Relaxed point defects in CaAl2As2O7 (R-3c)

Each is one defect in a periodic cell, named by the atoms that it adds and removes. Nearby atoms may have rearranged, and its site needn't be the most stable one. Unless it was free, the lattice is the bulk crystal's, which may come from another functional.

Al in place of one O atom (Al17As16Ca8O55, charge -3), loosely relaxed in r2SCAN:
96
Lattice="-10.2714 0 0 -5.1357 -8.8953 0 -5.1357 -2.9651 15.0256" pbc="T T T"
Ca -10.288 -0.017 0.049
Ca -10.449 -8.856 0.054
Ca -2.676 -4.393 0.095
Ca -7.671 -4.46 0.165
O -11.419 -1.69 1.235
O -13.383 -8.909 1.29
O -10.976 -4.428 1.301
O -8.726 -2.657 1.327
O -6.231 -1.689 1.349
O -8.585 -8.934 1.388
O -11.3 -7.135 1.438
O -8.894 -6.031 1.438
O -13.761 -5.912 1.546
O -5.817 -4.442 1.526
O -3.555 -2.681 1.451
Al -10.366 -2.917 1.964
Al -12.97 -7.368 2.121
Al -5.173 -2.92 2.12
Al -8.069 -7.395 2.257
As -10.454 -5.833 2.331
As -7.75 -1.446 2.253
As -2.605 -1.355 2.27
As -4.928 -5.6 2.816
Al -5.779 -7.771 2.927
O -10.331 -2.919 3.668
O -12.721 -7.572 3.808
O -8.89 -7.386 3.823
O -5.254 -2.588 3.791
As -10.172 -8.86 5.107
Al -7.565 -7.501 5.083
As -12.78 -4.477 5.079
As -7.548 -4.515 5.082
As -15.24 -9.03 5.253
Al -10.215 -3.014 5.373
Al -12.721 -7.428 5.507
Al -5.068 -2.866 5.458
O -8.59 -8.752 5.957
O -8.036 -5.954 6.011
O -13.398 -5.863 6.034
O -11.2 -4.367 5.979
O -6.045 -4.237 6.032
O -8.566 -3.284 5.996
O -3.395 -3.196 5.981
O -6.022 -7.844 6.141
O -11.044 -7.577 6.074
O -10.871 -1.578 6.171
O -13.731 -8.607 6.338
O -5.607 -1.395 6.267
Ca -15.415 -6.054 7.342
Ca -10.046 -5.947 7.339
Ca -7.68 -10.315 7.388
Ca -7.618 -1.527 7.424
O -14.432 -4.241 8.832
O -12.136 -6.022 8.868
O -9.285 -4.203 8.889
O -11.762 -3.15 8.874
O -6.621 -3.165 8.947
O -9.574 -10.47 9.016
O -14.722 -10.433 8.969
O -17 -8.671 8.983
O -11.884 -8.702 8.956
O -14.353 -7.555 9.021
O -9.204 -7.638 8.953
O -7.061 -6.006 8.953
Al -12.784 -4.479 9.448
Al -15.352 -8.9 9.597
Al -10.244 -8.934 9.584
Al -7.665 -4.455 9.56
As -12.761 -7.403 9.827
As -10.24 -2.981 9.796
As -5.058 -3.045 9.816
As -7.669 -7.433 9.855
O -12.842 -4.481 11.155
O -15.4 -8.934 11.298
O -10.297 -8.901 11.289
O -7.731 -4.431 11.256
As -15.444 -5.96 12.644
As -12.871 -10.381 12.732
As -18.021 -10.335 12.658
As -10.309 -5.919 12.668
Al -12.887 -4.453 12.857
Al -15.421 -8.894 12.999
Al -10.311 -8.888 12.989
Al -7.741 -4.451 12.959
O -6.716 -5.776 13.526
O -11.868 -5.742 13.523
O -14.537 -4.653 13.476
O -12.269 -2.908 13.469
O -14.41 -10.211 13.624
O -9.269 -10.184 13.602
O -17.075 -9.137 13.584
O -14.788 -7.342 13.571
O -9.718 -7.336 13.587
O -9.393 -4.671 13.566
O -7.104 -2.922 13.59
O -11.933 -9.158 13.652

Al in place of one O atom (Al17As16Ca8O55, charge +2, atomic moments summing to 0.6 μB), loosely relaxed in r2SCAN:
96
Lattice="-10.2714 0 0 -5.1357 -8.8953 0 -5.1357 -2.9651 15.0256" pbc="T T T"
Ca -5.121 -0.049 0.022
Al -5.686 -6.197 0.813
O -5.976 -4.508 1.168
O -3.654 -2.728 1.336
O -13.605 -9.003 1.434
O -8.32 -8.964 1.418
O -8.8 -6.157 1.431
O -6.312 -1.699 1.432
O -11.296 -7.245 1.468
O -14.159 -6.156 1.507
O -8.813 -2.695 1.531
O -11.449 -1.817 1.541
O -10.952 -4.58 1.551
Al -12.965 -7.462 1.882
Al -5.296 -3.092 1.925
Al -7.629 -7.405 2.02
Al -10.399 -3.045 2.26
As -2.764 -1.534 2.347
As -10.289 -6.031 2.381
As -7.798 -1.497 2.383
As -4.343 -5.847 3.359
O -13.241 -7.145 3.644
O -5.219 -3.173 3.639
O -7.65 -7.464 3.72
O -10.33 -3.041 3.939
As -10.237 -8.919 5.058
As -15.462 -8.97 5.184
As -12.745 -4.41 5.223
As -7.71 -4.445 5.186
Al -5.14 -3.005 5.346
Al -12.894 -7.402 5.431
Al -7.689 -7.418 5.416
Al -10.249 -2.994 5.639
O -11.221 -7.638 5.86
O -5.745 -1.44 5.934
O -13.853 -8.754 5.974
O -8.769 -8.69 6.042
O -13.508 -5.86 6.017
O -6.133 -4.304 6.035
O -3.48 -3.164 5.983
O -6.054 -7.677 6.066
O -8.302 -5.889 6.066
O -8.584 -3.222 6.167
O -10.876 -1.434 6.193
O -11.306 -4.286 6.259
Ca -12.773 -10.374 7.509
Ca -7.745 -10.349 7.538
Ca -10.209 -6.026 7.541
Ca -5.171 -5.94 7.535
O -14.717 -10.456 8.937
O -17.017 -8.662 8.941
O -11.872 -8.628 8.918
O -14.362 -7.608 8.929
O -12.218 -5.986 8.864
O -14.447 -4.202 8.872
O -9.357 -4.246 8.926
O -6.648 -3.176 8.883
O -11.79 -3.094 8.912
O -9.671 -10.443 8.957
O -9.219 -7.634 9.025
O -7.097 -6.008 8.95
Al -12.799 -4.429 9.489
Al -7.705 -4.446 9.529
Al -15.371 -8.931 9.558
Al -10.273 -8.922 9.63
As -12.817 -7.385 9.807
As -10.25 -2.972 9.823
As -5.126 -3.01 9.813
As -7.654 -7.436 9.875
O -12.781 -4.437 11.19
O -7.657 -4.365 11.227
O -15.408 -8.978 11.263
O -10.345 -8.974 11.336
As -15.4 -5.937 12.589
As -10.183 -5.916 12.635
As -18.015 -10.397 12.808
As -12.729 -10.247 12.874
Al -12.744 -4.47 12.873
Al -7.694 -4.355 12.907
Al -15.419 -8.944 12.95
Al -10.164 -8.847 13
O -9.482 -7.314 13.547
O -11.731 -5.772 13.524
O -14.355 -4.817 13.528
O -9.319 -4.63 13.542
O -14.91 -7.361 13.552
O -6.59 -5.576 13.586
O -12.231 -2.943 13.635
O -7.051 -2.856 13.625
O -14.3 -10.128 13.688
O -17.026 -9.182 13.668
O -9.247 -10.152 13.82
O -11.672 -9.079 13.985
Ca -17.841 -7.233 14.968
Ca -13.07 -7.171 15.001
Ca -15.472 -3.437 14.998

Al in place of one O atom (Al17As16Ca8O55, charge +4, atomic moments summing to 0.5 μB), loosely relaxed in r2SCAN:
96
Lattice="-10.2714 0 0 -5.1357 -8.8953 0 -5.1357 -2.9651 15.0256" pbc="T T T"
Ca -2.941 -4.287 0
Ca -5.144 -0.327 0.025
Ca -7.488 -4.137 0.054
O -13.442 -8.961 1.426
O -8.328 -8.858 1.407
O -6.055 -7.117 1.355
O -8.847 -6.025 1.415
O -5.603 -4.5 1.385
O -3.571 -2.546 1.402
O -6.287 -1.781 1.432
O -11.108 -7.094 1.475
O -13.824 -6.115 1.469
O -10.91 -4.575 1.539
O -11.34 -1.626 1.466
O -8.717 -2.73 1.56
Al -12.81 -7.429 2.05
Al -7.692 -7.324 1.989
Al -5.143 -2.95 2.081
Al -10.367 -2.939 2.142
As -5.103 -5.946 2.325
As -2.604 -1.365 2.345
As -7.769 -1.474 2.396
As -10.259 -5.914 2.567
O -7.609 -7.291 3.701
O -5.113 -2.966 3.748
O -12.837 -7.547 3.76
O -10.434 -2.847 3.862
As -15.343 -8.997 5.009
As -10.181 -8.888 5.102
As -12.814 -4.562 5.176
As -7.749 -4.421 5.154
Al -7.603 -7.394 5.4
Al -5.093 -2.982 5.408
Al -12.803 -7.501 5.459
Al -10.326 -2.987 5.558
O -8.639 -8.694 5.985
O -11.141 -7.693 6.031
O -13.898 -8.83 6.104
O -5.923 -7.766 6.056
O -13.428 -5.974 6.082
O -8.235 -5.879 6.068
O -11.308 -4.333 6.128
O -6.24 -4.136 6.081
O -3.524 -3.38 6.111
O -8.677 -3.226 6.121
O -5.534 -1.416 6.096
O -10.775 -1.355 6.292
Ca -7.389 -1.723 7.431
Ca -10.202 -6.028 7.474
Ca -5.107 -5.601 7.453
Ca -2.936 -1.577 7.477
Al -15.442 -8.909 7.676
O -14.49 -7.555 8.419
O -17.041 -8.783 8.458
O -11.923 -8.624 8.691
O -7.081 -6.075 8.795
O -11.756 -3.153 8.829
O -9.333 -4.194 8.946
O -9.774 -10.45 9.048
O -14.642 -10.183 8.965
O -9.197 -7.678 8.973
O -12.308 -6.017 9.014
O -14.462 -4.153 9.041
O -6.667 -3.239 9.024
As -13.058 -7.533 9.476
Al -10.36 -8.866 9.58
As -7.506 -7.613 9.611
Al -7.684 -4.59 9.565
Al -12.818 -4.409 9.602
As -10.294 -2.983 9.763
As -5.173 -2.981 9.995
Al -14.51 -9.418 10.635
O -10.743 -8.906 11.226
O -7.629 -4.683 11.242
O -12.638 -4.15 11.257
As -10.31 -5.887 12.543
Al -10.426 -8.917 12.901
Al -7.649 -4.489 12.921
Al -12.852 -4.289 12.943
As -13.166 -10.249 12.971
As -17.808 -10.129 12.957
As -15.364 -6.171 12.956
O -9.81 -7.348 13.448
O -9.259 -10.103 13.524
O -11.792 -5.598 13.508
O -9.304 -4.75 13.504
O -14.468 -4.713 13.543
O -7.205 -2.835 13.453
O -12.06 -9.088 13.663
O -6.645 -5.728 13.717
O -12.26 -2.795 13.723
O -14.537 -10.213 14.06
O -17.08 -9 14.142
O -14.753 -7.367 14.144
Al -15.444 -8.854 14.878
Ca -15.384 -2.963 14.993

Al in place of one O atom (Al17As16Ca8O55, charge -2, atomic moments summing to 0.6 μB), loosely relaxed in r2SCAN:
96
Lattice="-10.2714 0 0 -5.1357 -8.8953 0 -5.1357 -2.9651 15.0256" pbc="T T T"
Ca -10.214 -8.891 0.04
Ca -7.694 -4.456 0.028
Ca -2.612 -4.486 0.031
O -13.889 -6.217 1.2
O -11.199 -7.178 1.345
O -5.786 -4.412 1.311
O -13.502 -8.959 1.45
O -8.222 -8.899 1.387
O -8.73 -6.118 1.408
O -10.893 -4.522 1.395
O -8.629 -2.721 1.39
O -3.516 -2.678 1.413
O -11.293 -1.679 1.372
O -6.179 -1.61 1.394
Al -5.263 -6.007 1.853
Al -12.866 -7.382 1.999
Al -10.271 -2.981 2.019
Al -5.169 -2.959 2.043
Al -7.549 -7.329 2.062
As -10.274 -5.97 2.301
As -7.705 -1.481 2.327
As -2.553 -1.444 2.303
O -12.602 -7.358 3.693
O -10.258 -2.954 3.706
O -5.243 -2.78 3.736
O -7.803 -7.493 3.763
As -4.883 -5.993 4.218
As -10.314 -8.997 5.149
As -15.492 -8.787 5.129
As -12.844 -4.517 5.208
As -7.735 -4.459 5.223
Al -12.848 -7.417 5.393
Al -5.171 -3.057 5.421
Al -10.293 -2.909 5.406
Al -7.796 -7.448 5.469
O -13.901 -8.709 6.003
O -8.667 -3.172 6.049
O -8.79 -8.786 6.071
O -11.229 -7.775 6.07
O -8.414 -5.89 6.081
O -11.264 -4.192 6.091
O -3.532 -3.263 6.082
O -5.76 -1.501 6.097
O -10.904 -1.414 6.073
O -6.238 -7.782 6.25
O -13.094 -5.915 6.339
O -6.297 -4.172 6.257
Ca -15.364 -5.971 7.351
Ca -10.466 -5.941 7.405
Ca -12.802 -1.501 7.412
Ca -7.73 -1.495 7.41
O -14.82 -10.464 8.92
O -9.651 -10.457 8.912
O -11.94 -8.676 8.902
O -14.401 -7.618 8.921
O -9.263 -7.588 8.874
O -7.065 -6.011 8.894
O -14.511 -4.246 8.94
O -9.356 -4.241 8.893
O -11.833 -3.192 8.941
O -17.096 -8.71 8.979
O -6.705 -3.119 8.963
O -12.223 -6.024 9.074
Al -15.436 -8.921 9.545
Al -10.28 -8.904 9.487
Al -7.707 -4.474 9.511
Al -12.878 -4.468 9.597
As -7.736 -7.408 9.798
As -10.277 -3.009 9.808
As -5.145 -2.969 9.826
As -12.875 -7.485 9.862
O -15.386 -8.911 11.247
O -10.304 -8.882 11.19
O -7.725 -4.499 11.219
O -12.9 -4.397 11.295
As -17.948 -10.417 12.649
As -10.282 -5.944 12.645
As -12.836 -10.4 12.653
As -15.405 -5.947 12.683
Al -15.409 -8.911 12.943
Al -10.265 -8.917 12.883
Al -7.712 -4.481 12.915
Al -12.845 -4.455 12.988
O -9.26 -10.254 13.474
O -17.061 -9.141 13.545
O -9.646 -7.379 13.515
O -7.084 -2.94 13.538
O -14.372 -10.214 13.562
O -11.892 -9.169 13.556
O -14.796 -7.372 13.576
O -11.819 -5.78 13.554
O -6.685 -5.777 13.56
O -14.49 -4.707 13.613
O -9.352 -4.707 13.556
O -12.221 -2.917 13.617
Ca -15.399 -2.987 15.015

Al in place of one Ca atom (Al17As16Ca7O56, charge +1), loosely relaxed in r2SCAN:
96
Lattice="-10.2714 0 0 -5.1357 -8.8953 0 -5.1357 -2.9651 15.0256" pbc="T T T"
Ca -12.839 -4.449 0.001
Ca -7.703 -4.448 0.001
Ca -5.137 -0.004 0.002
O -13.678 -8.921 1.195
O -5.975 -7.394 1.192
O -11.155 -1.485 1.196
O -8.356 -8.959 1.38
O -11.225 -7.174 1.376
O -13.849 -6.082 1.379
O -8.714 -6.139 1.373
O -10.867 -4.483 1.372
O -5.735 -4.545 1.387
O -8.607 -2.758 1.383
O -3.467 -2.702 1.392
O -6.198 -1.659 1.389
Al -12.885 -7.449 1.956
Al -7.648 -7.441 1.953
Al -5.134 -2.969 2.027
Al -10.275 -2.908 1.955
As -5.135 -6.019 2.216
As -7.775 -1.438 2.217
As -2.492 -1.442 2.217
As -10.268 -5.93 2.274
O -12.906 -7.518 3.655
O -7.573 -7.417 3.651
O -5.136 -2.969 3.72
O -10.334 -2.854 3.653
As -10.267 -8.9 5.131
As -12.85 -4.452 5.133
As -7.706 -4.439 5.131
As -15.41 -8.895 5.163
Al -12.848 -7.438 5.368
Al -7.679 -7.407 5.364
Al -5.137 -2.966 5.426
Al -10.292 -2.947 5.366
O -8.715 -8.703 6.005
O -11.201 -7.645 6.008
O -13.452 -5.893 6.012
O -8.326 -5.879 6.003
O -11.293 -4.271 6.004
O -8.652 -3.198 6.011
O -13.863 -8.723 6.058
O -6.061 -7.644 6.061
O -6.18 -4.258 6.058
O -3.498 -3.222 6.062
O -10.896 -1.426 6.059
O -5.736 -1.417 6.057
Ca -10.271 -5.929 7.512
Ca -5.136 -5.929 7.512
Ca -7.703 -1.482 7.511
Ca -2.567 -1.481 7.511
O -14.806 -10.441 8.966
O -9.646 -10.433 8.965
O -11.89 -8.662 9.013
O -17.044 -8.637 8.966
O -14.363 -7.599 8.969
O -9.249 -7.588 9.021
O -12.216 -5.981 9.02
O -7.09 -5.965 9.016
O -14.482 -4.216 8.963
O -9.341 -4.215 9.019
O -11.827 -3.155 9.017
O -6.681 -3.135 8.968
Al -15.404 -8.893 9.6
Al -10.251 -8.913 9.659
Al -12.863 -4.452 9.658
Al -7.694 -4.421 9.66
As -12.835 -7.42 9.892
As -7.693 -7.408 9.892
As -10.276 -2.958 9.892
As -5.132 -2.964 9.861
O -15.402 -8.895 11.307
O -10.211 -9.008 11.372
O -12.968 -4.443 11.371
O -7.637 -4.338 11.373
As -18.05 -10.422 12.806
As -12.768 -10.424 12.809
As -10.271 -5.934 12.752
As -15.407 -5.849 12.81
Al -15.407 -8.897 13
Al -10.267 -8.958 13.07
Al -12.894 -4.423 13.07
Al -7.655 -4.416 13.071
O -14.345 -10.208 13.636
O -17.075 -9.163 13.633
O -11.936 -9.104 13.642
O -14.806 -7.321 13.64
O -6.694 -5.787 13.643
O -11.827 -5.725 13.649
O -12.189 -2.905 13.645
O -9.675 -7.383 13.653
O -9.315 -4.69 13.652
O -9.39 -10.383 13.828
O -14.567 -4.471 13.828
O -6.859 -2.944 13.83
Al -5.143 -2.966 15.02

As in place of one O atom (Al16As17Ca8O55, charge +1), loosely relaxed in r2SCAN:
96
Lattice="-10.2714 0 0 -5.1357 -8.8953 0 -5.1357 -2.9651 15.0256" pbc="T T T"
Ca -7.718 -4.347 0.013
O -6.31 -1.626 1.347
O -8.508 -8.964 1.414
O -13.524 -8.868 1.382
O -11.209 -7.157 1.42
O -8.774 -6.026 1.419
O -3.608 -2.712 1.435
O -8.764 -2.638 1.412
O -11.43 -1.726 1.372
O -13.821 -5.986 1.508
O -10.949 -4.494 1.499
O -5.831 -4.448 1.583
Al -7.853 -7.413 1.871
Al -12.852 -7.366 2.061
Al -10.364 -2.94 2.118
Al -5.255 -2.837 2.075
As -2.666 -1.485 2.31
As -7.807 -1.411 2.306
As -10.329 -5.918 2.353
As -5.666 -7.681 2.603
As -4.811 -5.454 2.699
O -7.388 -7.456 3.616
O -12.812 -7.423 3.765
O -10.343 -2.891 3.815
O -5.244 -2.64 3.764
As -7.665 -4.412 5.089
As -10.273 -8.89 5.175
As -12.807 -4.469 5.16
As -15.323 -9.029 5.325
Al -7.595 -7.436 5.396
Al -5.112 -2.91 5.441
Al -12.806 -7.413 5.474
Al -10.269 -3.006 5.52
O -8.27 -5.898 5.903
O -8.658 -8.709 5.959
O -6.122 -4.269 5.986
O -3.462 -3.199 6.022
O -5.99 -7.679 6.071
O -11.155 -7.631 6.092
O -13.467 -5.876 6.054
O -11.278 -4.338 6.092
O -8.593 -3.243 6.062
O -13.784 -8.726 6.172
O -5.662 -1.385 6.176
O -10.823 -1.498 6.291
Ca -7.75 -10.378 7.543
Ca -10.198 -5.971 7.511
Ca -15.384 -5.932 7.511
Ca -7.655 -1.508 7.57
O -17.026 -8.677 8.939
O -12.206 -6.019 8.853
O -7.118 -6.018 8.887
O -14.444 -4.204 8.876
O -9.326 -4.213 8.909
O -6.635 -3.19 8.924
O -11.776 -3.135 8.886
O -9.647 -10.453 9.033
O -14.731 -10.444 8.993
O -11.909 -8.684 8.992
O -9.242 -7.651 8.985
O -14.38 -7.592 8.97
Al -12.793 -4.462 9.469
Al -7.694 -4.471 9.545
Al -15.388 -8.913 9.599
Al -10.284 -8.923 9.668
As -12.822 -7.392 9.837
As -7.681 -7.436 9.84
As -10.257 -2.983 9.833
As -5.11 -3.029 9.856
O -12.772 -4.49 11.164
O -7.685 -4.46 11.241
O -15.435 -8.933 11.299
O -10.336 -8.914 11.371
As -15.418 -6.041 12.618
As -18.035 -10.399 12.701
As -10.235 -6.002 12.679
As -12.837 -10.381 12.77
Al -12.811 -4.506 12.847
Al -7.706 -4.472 12.933
Al -15.437 -8.958 12.993
Al -10.301 -8.936 13.071
O -11.798 -5.787 13.534
O -14.45 -4.785 13.46
O -12.277 -2.962 13.54
O -14.398 -10.247 13.64
O -17.08 -9.195 13.63
O -14.825 -7.409 13.613
O -6.653 -5.76 13.558
O -9.341 -4.728 13.574
O -7.1 -2.948 13.623
O -9.278 -10.262 13.662
O -9.671 -7.391 13.671
O -11.921 -9.196 13.778
Ca -15.359 -3.231 14.869
Ca -10.381 -3.01 14.945
Ca -7.699 -7.373 15.018

As in place of one O atom (Al16As17Ca8O55, charge +3), loosely relaxed in r2SCAN:
96
Lattice="-10.2714 0 0 -5.1357 -8.8953 0 -5.1357 -2.9651 15.0256" pbc="T T T"
Ca -0.081 -0.011 0.007
Ca -7.588 -4.362 0.071
Ca -5.152 -0.404 0.128
O -10.909 -4.692 1.347
O -3.694 -2.49 1.318
O -11.151 -7.123 1.375
O -6.113 -7.104 1.409
O -5.657 -4.491 1.386
O -8.727 -2.738 1.4
O -11.392 -1.709 1.429
O -13.553 -8.969 1.456
O -13.863 -6.118 1.469
O -8.332 -8.874 1.561
O -6.32 -1.684 1.655
O -8.761 -6.033 1.781
Al -10.374 -3.059 1.947
Al -12.841 -7.448 2.021
Al -5.204 -2.955 2.118
Al -7.668 -7.384 2.222
As -5.131 -5.928 2.35
As -7.925 -1.5 2.414
As -2.637 -1.466 2.362
As -10.349 -5.951 2.578
O -10.369 -3.26 3.641
O -12.772 -7.543 3.729
O -4.936 -3.154 3.753
O -7.405 -7.515 3.905
As -15.36 -8.856 4.913
As -10.12 -8.827 5.111
As -7.702 -4.448 5.126
As -12.807 -4.49 5.199
Al -10.291 -2.99 5.328
Al -12.787 -7.482 5.438
Al -5.091 -2.977 5.405
Al -7.579 -7.415 5.601
O -10.93 -1.365 5.752
O -8.646 -3.175 5.944
O -5.632 -1.389 5.926
O -11.119 -7.65 6.003
O -13.922 -8.77 6.085
O -8.663 -8.7 6.143
O -13.379 -5.94 6.06
O -8.271 -5.86 6.081
O -11.305 -4.2 6.147
O -6.231 -4.131 6.095
O -5.877 -7.739 6.163
O -3.558 -3.369 6.186
Ca -7.373 -1.648 7.407
Ca -10.244 -5.949 7.508
Ca -2.708 -1.615 7.502
Ca -4.935 -5.412 7.56
Al -15.315 -8.668 7.664
O -14.744 -10.326 8.177
O -16.939 -8.7 8.46
O -14.35 -7.411 8.47
O -11.841 -8.465 8.66
O -6.951 -6.005 8.813
O -9.69 -10.336 8.931
O -9.188 -4.056 8.911
O -6.477 -3.245 8.936
O -9.11 -7.544 8.977
O -12.158 -5.854 8.998
O -14.237 -3.983 9.101
O -11.63 -2.993 9.054
As -9.989 -2.593 9.433
Al -10.284 -8.763 9.501
As -7.413 -7.545 9.614
As -12.934 -7.383 9.569
Al -7.562 -4.508 9.554
Al -12.63 -4.322 9.753
As -5.047 -2.834 9.948
As -14.103 -9.82 10.907
O -10.611 -8.895 11.16
O -7.573 -4.6 11.238
O -12.653 -4.251 11.432
As -10.51 -5.955 12.591
Al -10.513 -8.994 12.84
As -17.967 -10.245 12.932
As -15.454 -6.202 12.926
Al -7.751 -4.577 12.913
As -13.333 -10.398 13.138
Al -12.954 -4.348 13.096
O -9.412 -10.194 13.539
O -9.989 -7.426 13.482
O -9.419 -4.821 13.461
O -12.172 -9.19 13.563
O -14.607 -4.745 13.605
O -7.379 -2.957 13.624
O -6.767 -5.834 13.698
O -11.891 -5.642 13.701
O -12.37 -2.826 13.837
O -17.279 -9.013 14.04
O -14.852 -7.464 14.062
O -14.595 -10.218 14.314
Al -15.712 -8.86 14.833
Ca -8.257 -7.274 14.981

As in place of one O atom (Al16As17Ca8O55, charge +5), loosely relaxed in r2SCAN:
96
Lattice="-10.2714 0 0 -5.1357 -8.8953 0 -5.1357 -2.9651 15.0256" pbc="T T T"
Ca -15.331 -8.882 0.026
Ca -7.484 -4.132 0.095
Ca -5.134 -0.386 0.095
O -6.065 -7.092 1.317
O -5.541 -4.494 1.331
O -8.298 -8.829 1.379
O -13.818 -6.161 1.421
O -8.837 -6.006 1.443
O -3.596 -2.487 1.353
O -11.338 -1.624 1.429
O -13.448 -8.979 1.49
O -11.089 -7.098 1.475
O -10.91 -4.608 1.49
O -6.29 -1.779 1.526
O -8.717 -2.735 1.552
Al -7.681 -7.306 2.003
Al -12.789 -7.436 2.06
Al -10.382 -2.961 2.084
Al -5.122 -2.962 2.093
As -5.083 -5.946 2.294
As -2.596 -1.348 2.315
As -7.796 -1.502 2.452
As -10.26 -5.915 2.593
O -7.587 -7.293 3.705
O -5.018 -3.111 3.745
O -12.786 -7.486 3.765
O -10.474 -2.948 3.792
As -15.369 -8.945 4.905
As -10.169 -8.876 5.083
As -7.772 -4.414 5.129
As -12.822 -4.574 5.23
Al -7.609 -7.38 5.407
Al -5.102 -3.011 5.399
Al -12.797 -7.51 5.466
Al -10.361 -2.966 5.488
O -13.935 -8.827 6.027
O -8.638 -8.693 5.976
O -11.136 -7.714 6.046
O -5.919 -7.734 6.019
O -8.282 -5.868 6.039
O -5.531 -1.425 6.029
O -6.289 -4.113 6.094
O -8.72 -3.218 6.065
O -10.874 -1.317 6.097
O -13.377 -5.995 6.156
O -11.329 -4.271 6.185
O -3.579 -3.441 6.176
Ca -10.192 -6.019 7.445
Ca -7.377 -1.779 7.366
Al -15.483 -8.881 7.541
Ca -5.053 -5.514 7.491
Ca -2.945 -1.596 7.45
O -17.056 -8.797 8.401
O -14.523 -7.564 8.376
O -14.665 -10.299 8.462
O -11.986 -8.671 8.672
O -7.085 -6.079 8.752
O -9.226 -7.654 8.93
O -9.758 -10.421 9.033
O -9.26 -4.11 9.032
O -6.586 -3.267 9.007
O -11.703 -3.135 8.96
O -14.362 -4.117 9.11
O -12.402 -6.136 9.313
Al -10.39 -8.845 9.53
As -13.181 -7.698 9.473
As -10.127 -2.693 9.492
As -7.518 -7.625 9.552
Al -7.606 -4.595 9.578
Al -12.758 -4.428 9.768
As -5.121 -2.946 10.007
As -14.704 -9.586 11.139
O -10.815 -8.876 11.172
O -7.522 -4.742 11.245
O -12.621 -4.039 11.395
As -10.352 -5.852 12.535
Al -10.403 -8.897 12.817
Al -7.644 -4.537 12.908
As -17.743 -10.144 13.003
As -15.352 -6.166 12.989
As -13.182 -10.257 13.1
Al -12.858 -4.268 13.054
O -9.223 -10.079 13.424
O -9.823 -7.334 13.394
O -7.225 -2.836 13.393
O -9.305 -4.728 13.472
O -12.051 -9.088 13.623
O -11.778 -5.571 13.589
O -14.476 -4.718 13.62
O -6.643 -5.749 13.745
O -12.28 -2.771 13.857
O -14.567 -10.21 14.122
O -14.728 -7.399 14.134
O -17.086 -8.968 14.156
Al -15.484 -8.807 14.967
Ca -8.147 -7.254 15.018

As in place of one O atom (Al16As17Ca8O55, charge -1), loosely relaxed in r2SCAN:
96
Lattice="-10.2714 0 0 -5.1357 -8.8953 0 -5.1357 -2.9651 15.0256" pbc="T T T"
Ca -10.332 -8.862 0.007
Ca -2.532 -4.347 0.015
Ca -7.638 -4.448 0.092
O -13.252 -8.88 1.215
O -10.854 -4.419 1.321
O -8.65 -2.624 1.344
O -11.357 -1.675 1.286
O -6.15 -1.66 1.346
O -11.156 -7.12 1.447
O -8.481 -8.939 1.463
O -8.761 -6.017 1.502
O -13.625 -5.854 1.534
O -5.731 -4.427 1.507
O -3.487 -2.704 1.504
Al -12.833 -7.35 2.03
Al -10.279 -2.892 1.996
Al -5.133 -2.879 2.113
As -5.689 -7.648 2.198
As -7.678 -1.387 2.225
Al -7.973 -7.405 2.278
As -10.343 -5.804 2.342
As -2.546 -1.408 2.306
As -4.812 -5.572 2.626
O -12.837 -7.496 3.737
O -10.294 -2.912 3.702
O -5.247 -2.696 3.801
O -8.524 -7.381 3.908
As -15.381 -8.994 5.147
As -12.854 -4.445 5.124
As -10.315 -8.935 5.229
As -7.708 -4.509 5.206
Al -12.857 -7.42 5.435
Al -10.287 -2.985 5.406
Al -7.839 -7.456 5.472
Al -5.167 -2.929 5.48
O -6.135 -7.704 5.899
O -13.479 -5.862 6.029
O -11.295 -4.309 6.024
O -8.639 -3.226 6.048
O -3.502 -3.205 6.047
O -11.226 -7.64 6.099
O -6.152 -4.284 6.063
O -10.904 -1.486 6.137
O -8.791 -8.763 6.195
O -13.91 -8.649 6.168
O -8.248 -5.884 6.223
O -5.788 -1.442 6.219
Ca -5.172 -6.026 7.423
Ca -10.286 -5.957 7.482
Ca -7.75 -1.481 7.505
Ca -2.581 -1.509 7.496
O -17.046 -8.666 8.933
O -12.246 -6.037 8.865
O -14.502 -4.243 8.863
O -9.353 -4.233 8.912
O -11.814 -3.187 8.876
O -6.684 -3.159 8.916
O -14.806 -10.466 8.963
O -9.64 -10.465 8.994
O -11.92 -8.698 8.964
O -14.393 -7.621 8.962
O -9.255 -7.609 8.979
O -7.08 -6.013 8.957
Al -12.856 -4.489 9.474
Al -7.712 -4.462 9.544
Al -15.416 -8.925 9.591
Al -10.277 -8.925 9.604
As -12.838 -7.427 9.834
As -10.299 -3.011 9.822
As -5.141 -3.024 9.82
As -7.701 -7.433 9.857
O -12.811 -4.508 11.167
O -7.729 -4.428 11.239
O -15.423 -8.939 11.287
O -10.299 -8.901 11.302
As -17.945 -10.352 12.648
As -15.357 -5.987 12.606
As -12.796 -10.366 12.726
As -10.208 -5.944 12.685
Al -12.783 -4.479 12.861
Al -7.67 -4.447 12.936
Al -15.375 -8.917 12.987
Al -10.245 -8.905 13.002
O -11.771 -5.766 13.538
O -6.619 -5.755 13.505
O -14.427 -4.723 13.464
O -12.181 -2.924 13.458
O -14.343 -10.212 13.618
O -9.202 -10.218 13.576
O -17.018 -9.156 13.609
O -14.733 -7.369 13.556
O -9.618 -7.363 13.604
O -9.294 -4.705 13.608
O -7.035 -2.92 13.567
O -11.869 -9.154 13.671
Ca -15.29 -3.087 14.901
